Relaxed point defects in Mg4Se3S (R3m)

Each is one defect in a periodic cell, named by the atoms that it adds and removes. Nearby atoms may have rearranged, and its site needn't be the most stable one. Unless it was free, the lattice is the bulk crystal's, which may come from another functional.

Na in place of one Mg atom (Mg27NaS7Se21, charge +2, atomic moments summing to 0.6 μB), relaxed in r2SCAN+rVV10:
56
Lattice="-10.3502 -3.5854 0 -8.2802 7.1708 0 -2.07 -1.1951 -13.5403" pbc="T T T"
Mg -12.266 -4.692 -13.469
Mg -14.393 -1.164 -13.472
Mg -10.279 -1.106 -13.49
Mg -16.457 2.435 -13.484
Mg -12.308 2.41 -13.48
Mg -8.163 2.464 -13.517
Mg -6.181 -1.101 -13.443
S -10.209 -3.489 -12.791
S -4.049 0.013 -12.79
S -16.43 0.052 -12.768
S -12.351 0.065 -12.756
S -10.256 3.656 -12.815
S -8.221 0.094 -12.746
S -14.353 3.665 -12.742
Mg -10.18 -3.454 -10.373
Mg -3.991 0.226 -10.392
Mg -14.506 3.608 -10.358
Mg -10.031 3.624 -10.418
Mg -16.335 0.064 -10.346
Mg -8.16 0.111 -10.322
Mg -12.276 0.17 -10.339
Se -18.386 1.307 -9.57
Se -12.259 -2.229 -9.548
Se -8.128 -2.27 -9.362
Se -10.218 1.312 -9.404
Se -6.076 1.273 -9.409
Se -14.323 1.33 -9.31
Se -11.948 5.033 -9.323
Na -13.547 4.031 -7.16
Mg -12.688 -2.543 -7.089
Mg -8.467 4.656 -7.103
Se -11.053 5.517 -7.115
Mg -10.424 1.042 -6.874
Mg -6.421 1.112 -6.868
Mg -8.555 -2.45 -6.823
Mg -14.754 0.926 -6.794
Se -10.68 -1.371 -5.974
Se -16.794 2.287 -6.018
Se -8.458 2.381 -5.987
Se -4.297 2.145 -5.928
Se -6.616 -1.179 -5.839
Se -12.576 1.858 -5.758
Mg -10.353 -1.165 -3.423
Mg -16.548 2.365 -3.445
Mg -8.236 2.407 -3.432
Mg -4.13 2.382 -3.379
Mg -6.281 -1.204 -3.341
Mg -12.442 2.365 -3.259
Mg -10.338 6.014 -2.805
Se -10.272 -3.541 -2.512
Se -12.413 -0.048 -2.474
Se -4.202 0.006 -2.475
Se -8.322 0.054 -2.504
Se -14.506 3.582 -2.5
Se -10.329 3.567 -2.521
Se -6.183 3.594 -2.536

Na in place of one Mg atom (Mg27NaS7Se21, charge +3), relaxed in r2SCAN+rVV10:
56
Lattice="-10.3502 -3.5854 0 -8.2802 7.1708 0 -2.07 -1.1951 -13.5403" pbc="T T T"
Mg -14.395 -1.328 -13.497
Mg -6.369 -1.101 -13.488
Mg -16.662 2.263 -13.391
Mg -7.903 2.483 -13.397
S -4.38 0.022 -12.761
S -12.511 0.118 -12.751
S -16.254 0.002 -12.653
S -8.354 0.169 -12.727
S -19.022 2.575 -12.677
S -14.799 3.711 -12.712
S -9.546 4.223 -12.601
Mg -4.235 0.018 -10.38
Mg -10.496 -3.72 -10.264
Mg -8.36 0.045 -10.279
Mg -12.46 0.095 -10.295
Mg -14.57 3.639 -10.286
Mg -16.497 -0.068 -10.215
Mg -10.223 3.779 -10.215
Se -12.501 -2.339 -9.56
Se -8.43 -2.391 -9.523
Se -10.397 1.353 -9.53
Se -12.449 4.789 -9.546
Se -6.27 1.147 -9.357
Se -14.518 1.274 -9.338
Se -8.126 4.774 -9.209
Mg -12.575 -2.379 -7.012
Mg -8.481 -2.181 -6.997
Mg -10.429 1.386 -6.986
Mg -12.655 4.805 -7.022
Mg -14.156 0.982 -6.906
Mg -6.317 1.162 -6.832
Mg -8.495 4.714 -6.755
Se -10.565 -1.015 -6.219
Se -10.579 5.98 -6.178
Se -6.374 -1.236 -5.944
Se -8.35 2.37 -5.879
Se -4.252 2.354 -5.909
Se -12.475 2.507 -5.91
Se -17.096 2.717 -5.574
Mg -10.15 -1.042 -3.744
Mg -10.362 5.811 -3.712
Se -18.268 3.454 -3.581
Mg -5.996 -1.255 -3.411
Mg -12.133 2.317 -3.4
Mg -8.065 2.318 -3.38
Mg -3.907 2.301 -3.381
Mg -16.016 2.17 -3.231
Se -12.164 -0.09 -2.536
Se -8.121 -0.111 -2.512
Se -3.896 -0.082 -2.503
Se -5.985 3.45 -2.408
Se -14.151 3.554 -2.388
Se -10.085 3.621 -2.421
Na -0.689 -0.204 -0.677
Mg -8.349 0.766 -0.191
Mg -11.17 3.403 -0.155

Ag in place of one Mg atom (AgMg27S7Se21, charge -1), relaxed in r2SCAN+rVV10:
56
Lattice="-10.3502 -3.5854 0 -8.2802 7.1708 0 -2.07 -1.1951 -13.5403" pbc="T T T"
Mg -14.512 -1.196 -13.508
Mg -10.344 -1.183 -13.505
Mg -6.201 -1.181 -13.504
Mg -16.566 2.429 -13.509
Mg -12.402 2.387 -13.512
Mg -8.287 2.4 -13.507
Ag -2.058 -1.185 -13.367
S -10.241 -3.497 -12.756
S -16.569 0.035 -12.794
S -12.432 -0.004 -12.793
S -8.273 0.011 -12.785
S -4.25 0.074 -12.757
S -10.35 3.467 -12.763
S -14.47 3.589 -12.791
Mg -10.346 -3.563 -10.367
Mg -16.571 0.013 -10.359
Mg -12.413 0.008 -10.357
Mg -4.145 0.02 -10.368
Mg -14.49 3.604 -10.356
Mg -10.352 3.593 -10.374
Mg -8.278 0.01 -10.349
Se -14.489 1.206 -9.459
Se -12.42 4.797 -9.451
Se -8.283 4.799 -9.45
Se -12.42 -2.376 -9.441
Se -8.27 -2.374 -9.426
Se -10.348 1.2 -9.434
Se -6.217 1.217 -9.431
Mg -12.412 -2.401 -6.883
Mg -8.284 -2.4 -6.87
Mg -14.493 1.183 -6.896
Mg -10.349 1.184 -6.879
Mg -6.216 1.192 -6.877
Mg -12.425 4.777 -6.895
Mg -8.283 4.781 -6.892
Se -14.486 -1.203 -5.993
Se -10.349 -1.197 -5.982
Se -6.211 -1.198 -5.987
Se -16.555 2.377 -5.996
Se -12.425 2.385 -6.005
Se -8.282 2.393 -5.989
Se -10.356 5.966 -5.997
Mg -10.349 -1.231 -3.397
Mg -6.217 -1.193 -3.413
Mg -16.592 2.405 -3.411
Mg -12.426 2.392 -3.432
Mg -8.281 2.402 -3.416
Mg -4.132 2.384 -3.418
Mg -10.319 5.994 -3.413
Se -10.348 -3.588 -2.557
Se -10.359 3.588 -2.551
Se -12.418 0.009 -2.548
Se -8.283 0.014 -2.544
Se -4.141 -0.006 -2.544
Se -14.49 3.585 -2.549
Se -6.198 3.585 -2.548

Ag in place of one Mg atom (AgMg27S7Se21, charge +1, atomic moments summing to 1.3 μB), relaxed in r2SCAN+rVV10:
56
Lattice="-10.3502 -3.5854 0 -8.2802 7.1708 0 -2.07 -1.1951 -13.5403" pbc="T T T"
Mg -14.483 -1.176 -13.517
Mg -10.353 -1.183 -13.509
Mg -6.213 -1.18 -13.494
Mg -16.559 2.397 -13.472
Mg -12.409 2.405 -13.509
Mg -8.263 2.393 -13.523
S -10.354 -3.574 -12.803
S -16.549 0.005 -12.784
S -12.418 0.02 -12.798
S -8.283 0.011 -12.789
S -4.132 0.019 -12.83
S -14.475 3.601 -12.777
S -10.332 3.6 -12.832
Mg -10.323 -3.563 -10.366
Mg -12.411 0.037 -10.364
Mg -8.279 0.027 -10.353
Mg -4.11 0.077 -10.408
Mg -10.283 3.596 -10.407
Mg -16.53 0.013 -10.35
Mg -14.48 3.607 -10.337
Se -12.391 -2.358 -9.487
Se -10.349 1.234 -9.459
Se -6.189 1.202 -9.461
Se -12.345 4.846 -9.544
Se -8.25 4.802 -9.473
Se -8.257 -2.359 -9.448
Se -14.471 1.226 -9.436
Mg -12.437 -2.374 -6.953
Ag -12.473 4.689 -6.998
Mg -8.302 -2.415 -6.901
Mg -14.563 1.202 -6.889
Mg -10.356 1.209 -6.914
Mg -6.151 1.177 -6.918
Mg -8.279 4.691 -6.936
Se -14.467 -1.192 -5.984
Se -10.376 -1.195 -6.007
Se -8.256 2.316 -5.997
Se -16.632 2.38 -5.981
Se -10.383 5.939 -6.024
Se -6.208 -1.232 -5.911
Se -12.463 2.35 -5.892
Mg -10.367 -1.208 -3.434
Mg -16.586 2.364 -3.409
Mg -8.275 2.367 -3.423
Mg -4.146 2.379 -3.412
Mg -10.411 5.936 -3.397
Mg -6.219 -1.226 -3.322
Mg -12.442 2.382 -3.313
Se -10.388 -3.604 -2.587
Se -12.425 -0.023 -2.539
Se -8.304 -0.016 -2.542
Se -4.155 -0.003 -2.522
Se -14.526 3.558 -2.495
Se -10.343 3.563 -2.537
Se -6.214 3.566 -2.546
Mg -10.351 -3.574 -0.002

Ag in place of one Mg atom (AgMg27S7Se21, charge -3), loosely relaxed in r2SCAN+rVV10:
56
Lattice="-10.3502 -3.5854 0 -8.2802 7.1708 0 -2.07 -1.1951 -13.5403" pbc="T T T"
Mg -14.563 -1.188 -13.517
Mg -6.275 -1.221 -13.521
Mg -10.336 -1.14 -13.497
Mg -12.399 2.313 -13.524
Mg -16.499 2.438 -13.52
Mg -8.247 2.357 -13.516
S -10.074 -3.415 -12.883
S -4.426 0.128 -12.888
S -10.339 3.28 -12.877
S -12.468 -0.05 -12.774
S -8.282 0.006 -12.781
S -16.577 0.059 -12.783
S -14.421 3.56 -12.776
Ag -10.33 5.971 -12.414
Mg -10.728 -3.791 -10.539
Mg -3.755 -0.223 -10.549
Mg -10.342 4.025 -10.531
Mg -16.51 -0.129 -10.327
Mg -8.274 0.01 -10.328
Mg -12.332 0.111 -10.32
Mg -14.629 3.616 -10.32
Se -8.479 -2.416 -9.5
Se -6.067 1.048 -9.502
Se -14.492 1.2 -9.465
Se -10.28 1.393 -9.504
Se -12.421 -2.208 -9.323
Se -12.575 4.702 -9.329
Se -8.112 4.702 -9.323
Mg -8.305 -2.4 -6.968
Mg -10.331 1.196 -6.973
Mg -6.196 1.179 -6.971
Mg -14.508 1.189 -6.915
Mg -12.402 -2.352 -6.834
Mg -12.451 4.779 -6.841
Mg -8.244 4.775 -6.835
Se -14.516 -1.194 -5.969
Se -10.319 -1.165 -5.95
Se -6.252 -1.191 -5.98
Se -12.409 2.356 -6.018
Se -8.26 2.366 -5.986
Se -10.346 5.98 -5.968
Se -16.536 2.418 -5.942
Mg -12.417 2.369 -3.474
Mg -10.34 -1.276 -3.364
Mg -6.259 -1.204 -3.415
Mg -16.628 2.445 -3.356
Mg -8.275 2.406 -3.422
Mg -4.136 2.371 -3.405
Mg -10.282 6.017 -3.374
Se -12.415 0.007 -2.572
Se -4.171 -0.034 -2.579
Se -14.462 3.567 -2.574
Se -10.373 3.578 -2.583
Se -6.185 3.591 -2.57
Se -8.299 0.038 -2.543
Se -10.356 -3.584 -2.409

Ag in place of one Mg atom (AgMg27S7Se21, charge -2, atomic moments summing to 0.2 μB), relaxed in r2SCAN+rVV10:
56
Lattice="-10.3502 -3.5854 0 -8.2802 7.1708 0 -2.07 -1.1951 -13.5403" pbc="T T T"
Mg -6.151 -1.189 -13.527
Mg -16.539 2.355 -13.536
Mg -12.439 2.402 -13.533
Mg -8.249 2.397 -13.537
Mg -10.332 5.928 -13.525
Mg -10.34 -1.197 -13.203
S -10.333 -3.697 -12.852
S -12.509 0.045 -12.86
S -8.165 0.04 -12.862
S -16.552 -0.012 -12.786
S -4.093 0 -12.799
S -10.337 3.545 -12.808
S -14.499 3.591 -12.81
Mg -10.338 -3.343 -10.424
Mg -12.183 -0.127 -10.436
Mg -8.489 -0.139 -10.435
Mg -16.551 -0.009 -10.322
Mg -4.216 -0.005 -10.331
Mg -14.429 3.5 -10.343
Mg -10.3 3.656 -10.338
Se -12.41 4.777 -9.584
Se -14.375 1.08 -9.52
Se -6.346 1.154 -9.508
Se -8.227 4.913 -9.51
Se -8.173 -2.456 -9.387
Se -12.498 -2.435 -9.393
Se -10.327 1.295 -9.388
Mg -14.44 1.17 -6.947
Mg -6.24 1.153 -6.932
Ag -12.439 4.794 -6.935
Mg -8.284 4.805 -6.934
Mg -12.416 -2.408 -6.845
Mg -8.23 -2.403 -6.838
Mg -10.35 1.223 -6.839
Se -14.517 -1.217 -6.021
Se -10.324 -1.194 -5.976
Se -16.52 2.348 -6.018
Se -12.432 2.312 -5.965
Se -8.26 2.42 -5.979
Se -10.268 6.004 -5.976
Se -6.28 -1.135 -5.901
Mg -16.543 2.379 -3.463
Mg -12.415 2.373 -3.457
Mg -4.138 2.366 -3.466
Mg -10.328 5.962 -3.475
Mg -10.298 -1.185 -3.404
Mg -6.246 -1.165 -3.382
Mg -8.273 2.34 -3.41
Se -10.33 -3.598 -2.552
Se -12.42 -0.027 -2.561
Se -14.478 3.577 -2.554
Se -10.339 3.58 -2.556
Se -6.198 3.58 -2.564
Se -4.111 -0.015 -2.55
Se -8.285 0.006 -2.365
Mg -12.44 -0.014 0.001

Ag in place of one Mg atom (AgMg27S7Se21, atomic moments summing to 0.7 μB), relaxed in r2SCAN+rVV10:
56
Lattice="-10.3502 -3.5854 0 -8.2802 7.1708 0 -2.07 -1.1951 -13.5403" pbc="T T T"
Mg -14.492 -1.187 -13.519
Mg -10.357 -1.194 -13.521
Mg -6.219 -1.197 -13.529
Mg -2.077 -1.193 -13.527
Mg -16.574 2.391 -13.49
Mg -12.419 2.399 -13.492
Mg -8.28 2.389 -13.519
S -10.364 -3.581 -12.792
S -16.561 -0.001 -12.787
S -12.422 0.004 -12.787
S -8.287 0 -12.795
S -4.149 0.01 -12.83
S -14.501 3.588 -12.793
S -10.343 3.593 -12.799
Mg -10.366 -3.587 -10.352
Mg -4.149 0.019 -10.394
Mg -10.358 3.618 -10.353
Mg -16.555 0.004 -10.346
Mg -12.425 0.01 -10.343
Mg -8.298 0.012 -10.349
Mg -14.502 3.614 -10.345
Se -12.432 -2.384 -9.471
Se -8.308 -2.377 -9.462
Se -14.489 1.217 -9.452
Se -10.364 1.224 -9.456
Se -6.215 1.198 -9.468
Se -12.43 4.824 -9.534
Se -8.27 4.783 -9.46
Mg -12.449 -2.437 -6.914
Mg -8.366 -2.39 -6.904
Mg -6.183 1.148 -6.913
Mg -14.505 1.219 -6.893
Mg -10.355 1.245 -6.899
Mg -8.231 4.743 -6.902
Ag -12.42 4.775 -6.908
Se -14.487 -1.196 -6.009
Se -10.422 -1.164 -6.008
Se -6.3 -1.243 -5.984
Se -16.561 2.4 -5.989
Se -8.25 2.351 -5.999
Se -10.26 5.938 -5.986
Se -12.438 2.385 -5.896
Mg -10.358 -1.193 -3.439
Mg -6.214 -1.217 -3.422
Mg -16.569 2.387 -3.426
Mg -8.276 2.383 -3.431
Mg -4.142 2.385 -3.439
Mg -10.346 5.961 -3.432
Mg -12.424 2.405 -3.337
Se -10.352 -3.578 -2.551
Se -4.142 -0.008 -2.56
Se -12.425 -0.006 -2.54
Se -8.284 -0.005 -2.55
Se -14.512 3.582 -2.508
Se -10.331 3.585 -2.516
Se -6.207 3.582 -2.546

Ag in place of one Mg atom (AgMg27S7Se21, charge +3), relaxed in r2SCAN+rVV10:
56
Lattice="-10.3502 -3.5854 0 -8.2802 7.1708 0 -2.07 -1.1951 -13.5403" pbc="T T T"
S -12.41 -0.072 -12.869
S -8.191 -0.058 -12.822
S -16.564 0.013 -12.788
S -10.321 3.321 -12.814
S -14.497 3.516 -12.809
S -10.099 -3.43 -12.652
S -4.428 0.153 -12.665
Ag -12.439 -3.739 -12.59
Mg -12.437 0.019 -10.427
Mg -8.263 0.003 -10.376
Mg -14.482 3.548 -10.367
Mg -16.535 0.022 -10.342
Mg -10.326 3.663 -10.252
Mg -10.18 -3.545 -10.195
Mg -4.333 0.028 -10.213
Se -12.434 -2.44 -9.7
Se -10.36 1.225 -9.613
Se -14.461 1.186 -9.475
Se -12.432 4.789 -9.522
Se -8.242 4.812 -9.471
Se -8.158 -2.331 -9.407
Se -6.313 1.276 -9.397
Mg -12.489 -2.379 -7.051
Mg -10.377 1.229 -7.054
Mg -12.426 4.759 -6.971
Mg -8.208 -2.342 -6.87
Mg -14.482 1.242 -6.93
Mg -6.241 1.216 -6.865
Mg -8.249 4.73 -6.913
Se -10.387 -1.196 -6.205
Se -14.492 -1.162 -6.085
Se -10.325 6.001 -6.149
Se -6.144 -1.172 -5.999
Se -16.582 2.425 -6.016
Se -12.399 2.401 -6.006
Se -8.337 2.364 -6.018
Mg -10.405 -0.628 -3.793
Mg -10.793 5.724 -3.732
Mg -16.17 2.176 -3.583
Mg -4.133 2.361 -3.554
Mg -6.232 -1.148 -3.478
Mg -12.43 2.409 -3.452
Mg -8.249 2.366 -3.494
Se -12.47 0.002 -2.572
Se -8.321 -0.034 -2.574
Se -4.129 0.022 -2.574
Se -6.201 3.536 -2.559
Se -10.299 3.578 -2.567
Se -14.471 3.649 -2.541
Se -8.398 6.249 -0.636
Mg -4.14 -0.143 -0.031
Mg -12.465 0.08 -0.014
Mg -8.213 0.086 -0.019
Mg -14.472 3.523 0
Mg -10.478 3.476 -0.022
Mg -6.021 3.459 -0.018

Ag in place of one Mg atom (AgMg27S7Se21, charge +2, atomic moments summing to 0.7 μB), relaxed in r2SCAN+rVV10:
56
Lattice="-10.3502 -3.5854 0 -8.2802 7.1708 0 -2.07 -1.1951 -13.5403" pbc="T T T"
Mg -6.24 -1.284 -13.53
Mg -14.556 -1.115 -13.534
Mg -10.311 -1.098 -13.534
Mg -16.497 2.398 -13.504
S -10.321 3.403 -13.112
Ag -12.416 -3.779 -13.022
S -12.442 -0.07 -12.801
S -8.232 -0.034 -12.794
S -16.585 0.053 -12.785
S -14.431 3.547 -12.776
S -10.096 -3.406 -12.695
S -4.398 0.153 -12.733
Mg -8.268 0.02 -10.353
Mg -10.324 3.765 -10.433
Mg -10.275 -3.496 -10.252
Mg -12.465 0.041 -10.344
Mg -16.562 0.055 -10.331
Mg -4.201 0.08 -10.289
Mg -14.461 3.61 -10.321
Se -10.36 1.328 -9.687
Se -12.419 -2.36 -9.489
Se -6.257 1.268 -9.452
Se -12.387 4.848 -9.487
Se -8.272 4.856 -9.451
Se -8.208 -2.333 -9.393
Se -14.509 1.242 -9.416
Mg -10.38 1.27 -7.113
Mg -12.458 -2.388 -6.925
Mg -6.23 1.196 -6.916
Mg -14.563 1.251 -6.853
Mg -12.353 4.805 -6.906
Mg -8.272 4.782 -6.87
Mg -8.231 -2.392 -6.842
Se -10.359 -1.134 -6.184
Se -14.51 -1.175 -6.066
Se -12.424 2.398 -6.061
Se -8.322 2.367 -6.062
Se -6.153 -1.188 -6.024
Se -10.296 6.014 -5.905
Se -16.63 2.429 -5.82
Mg -10.383 -0.582 -3.771
Mg -4.097 2.256 -3.553
Mg -6.194 -1.235 -3.497
Mg -12.546 2.334 -3.52
Mg -8.233 2.283 -3.523
Mg -10.534 5.698 -3.397
Mg -16.45 2.198 -3.273
Se -12.479 -0.054 -2.566
Se -8.278 -0.1 -2.562
Se -10.373 3.344 -2.609
Se -6.16 3.389 -2.585
Se -4.121 -0.073 -2.54
Se -14.513 3.587 -2.515
Se -8.289 6.183 -1.18
Mg -10.474 3.432 -0.065
Mg -6.013 3.449 -0.051

Bi in place of one Se atom (BiMg28S7Se20, charge +1, atomic moments summing to 1.3 μB), relaxed in r2SCAN+rVV10:
56
Lattice="-10.3502 -3.5854 0 -8.2802 7.1708 0 -2.07 -1.1951 -13.5403" pbc="T T T"
Mg -12.411 -4.771 -13.498
Mg -14.499 -1.211 -13.522
Mg -10.353 -1.182 -13.528
Mg -6.236 -1.188 -13.48
Mg -16.56 2.385 -13.536
Mg -12.427 2.37 -13.514
Mg -8.289 2.392 -13.527
S -10.339 -3.574 -12.832
S -16.563 -0.004 -12.828
S -12.432 -0.008 -12.817
S -8.295 0.011 -12.791
S -4.146 -0.014 -12.793
S -14.492 3.579 -12.816
S -10.366 3.588 -12.814
Mg -10.335 -3.574 -10.407
Mg -16.559 -0.019 -10.405
Mg -12.436 0.009 -10.394
Mg -8.297 -0.006 -10.359
Mg -14.515 3.553 -10.385
Mg -10.381 3.565 -10.373
Mg -4.181 -0.014 -10.35
Se -12.422 -2.396 -9.535
Se -8.283 -2.401 -9.468
Se -14.505 1.17 -9.462
Se -10.367 1.188 -9.47
Se -6.233 1.2 -9.464
Se -12.454 4.759 -9.462
Se -8.286 4.784 -9.548
Mg -7.929 4.798 -7.054
Mg -12.27 -2.056 -7.05
Mg -8.316 -2.387 -6.92
Mg -14.443 1.077 -6.91
Mg -6.223 1.197 -6.919
Mg -10.275 1.285 -6.927
Mg -12.839 4.558 -6.947
Bi -10.469 5.897 -6.126
Se -14.447 -1.307 -6
Se -10.26 -1.083 -5.972
Se -6.332 -1.146 -5.972
Se -12.417 2.278 -5.988
Se -16.387 2.425 -5.985
Se -8.242 2.507 -6.016
Mg -10.337 -1.16 -3.409
Mg -6.241 -1.208 -3.417
Mg -16.533 2.374 -3.421
Mg -12.44 2.368 -3.428
Mg -8.246 2.401 -3.445
Mg -4.121 2.394 -3.426
Mg -10.362 5.976 -3.035
Se -10.347 3.535 -2.552
Se -14.479 3.587 -2.553
Se -6.19 3.584 -2.556
Se -10.307 -3.562 -2.548
Se -12.416 -0.01 -2.541
Se -8.274 0.031 -2.544
Se -4.191 0.019 -2.516

Bi in place of one Se atom (BiMg28S7Se20, charge +3), loosely relaxed in r2SCAN+rVV10:
56
Lattice="-10.3502 -3.5854 0 -8.2802 7.1708 0 -2.07 -1.1951 -13.5403" pbc="T T T"
Mg -14.374 -1.198 -13.525
Mg -10.261 -1.119 -13.497
Mg -6.186 -1.133 -13.47
Mg -12.439 2.348 -13.489
Mg -8.308 2.462 -13.519
Mg -10.368 5.94 -13.461
S -10.264 -3.558 -12.867
S -16.466 0.067 -12.884
S -12.344 -0.013 -12.786
S -4.091 0.025 -12.776
S -8.23 0.105 -12.815
S -10.397 3.567 -12.838
S -14.37 3.677 -12.7
Mg -16.406 2.479 -12.223
Mg -10.432 -3.442 -10.354
Mg -16.443 -0.168 -10.374
Mg -8.262 0.03 -10.371
Mg -10.302 3.561 -10.412
Mg -4.074 0.038 -10.32
Mg -12.343 0.075 -10.339
Mg -14.215 3.743 -10.24
Se -8.154 4.825 -9.821
Se -8.214 -2.415 -9.621
Se -14.474 1.27 -9.602
Se -12.411 -2.294 -9.401
Se -6.182 1.131 -9.397
Se -10.277 1.245 -9.408
Se -12.182 4.876 -9.329
Mg -8.153 4.818 -7.318
Mg -8.205 -2.33 -7.028
Mg -14.409 1.167 -7.014
Mg -10.275 1.322 -6.851
Mg -12.279 -2.353 -6.844
Mg -6.156 1.212 -6.83
Mg -12.245 4.852 -6.782
Se -16.492 2.417 -6.269
Se -14.398 -1.196 -6.047
Se -6.13 -1.213 -5.996
Se -10.214 -1.097 -6.048
Se -12.418 2.439 -6.001
Se -8.176 2.595 -5.943
Se -10.049 5.978 -5.889
Mg -7.557 5.279 -4.369
Mg -6.288 -1.265 -3.476
Mg -10.363 -1.152 -3.527
Mg -12.407 2.268 -3.497
Mg -4.164 2.367 -3.525
Mg -8.388 2.268 -3.393
Mg -10.531 5.979 -3.343
Se -6.231 3.721 -2.674
Se -10.287 -3.599 -2.616
Se -12.466 -0.057 -2.547
Se -8.289 -0.077 -2.514
Se -4.277 -0.007 -2.515
Se -10.429 3.568 -2.54
Bi -15.912 2.827 -1.654

Bi in place of one Se atom (BiMg28S7Se20, charge +2, atomic moments summing to 0.6 μB), relaxed in r2SCAN+rVV10:
56
Lattice="-10.3502 -3.5854 0 -8.2802 7.1708 0 -2.07 -1.1951 -13.5403" pbc="T T T"
Mg -14.514 -1.16 -13.471
Mg -6.248 -1.197 -13.481
Mg -8.307 2.392 -13.464
Mg -12.46 2.358 -13.448
Mg -10.428 5.95 -13.407
Mg -10.37 -1.232 -13.348
Mg -16.718 2.486 -13.039
S -16.599 0.045 -12.819
S -12.433 -0.017 -12.779
S -8.308 -0.008 -12.811
S -4.196 0.032 -12.824
S -14.522 3.588 -12.783
S -10.383 3.553 -12.813
S -10.546 -3.55 -12.557
Mg -16.581 0.01 -10.369
Mg -8.303 -0.037 -10.363
Mg -4.156 0.023 -10.377
Mg -10.345 3.53 -10.377
Mg -12.441 -0.018 -10.325
Mg -14.485 3.602 -10.322
Mg -10.48 -3.585 -10.137
Se -6.245 1.214 -9.566
Se -12.383 4.788 -9.565
Se -8.318 -2.421 -9.484
Se -14.512 1.2 -9.499
Se -10.356 1.158 -9.471
Se -8.31 4.731 -9.443
Se -12.524 -2.356 -9.336
Mg -6.225 1.271 -7.05
Mg -14.51 1.133 -6.96
Mg -12.352 4.792 -7.042
Mg -8.344 -2.413 -6.94
Mg -10.356 1.143 -6.939
Mg -8.329 4.685 -6.911
Mg -12.459 -2.413 -6.805
Se -6.199 -1.168 -6.357
Se -16.592 2.344 -6.12
Se -12.447 2.404 -6.132
Se -14.539 -1.213 -5.964
Se -10.363 -1.211 -5.955
Se -10.344 5.929 -5.961
Se -8.292 2.303 -5.942
Mg -5.871 -0.771 -3.976
Mg -16.888 2.146 -3.666
Mg -12 2.247 -3.711
Mg -10.346 -1.266 -3.429
Mg -8.146 2.297 -3.411
Mg -4.015 2.422 -3.434
Mg -10.288 5.907 -3.421
Se -10.32 -3.611 -2.468
Se -8.043 -0.403 -2.461
Se -4.011 0.023 -2.534
Se -12.345 0.079 -2.525
Se -10.222 3.504 -2.507
Se -6.123 3.532 -2.512
Bi -14.997 4.189 -2.336
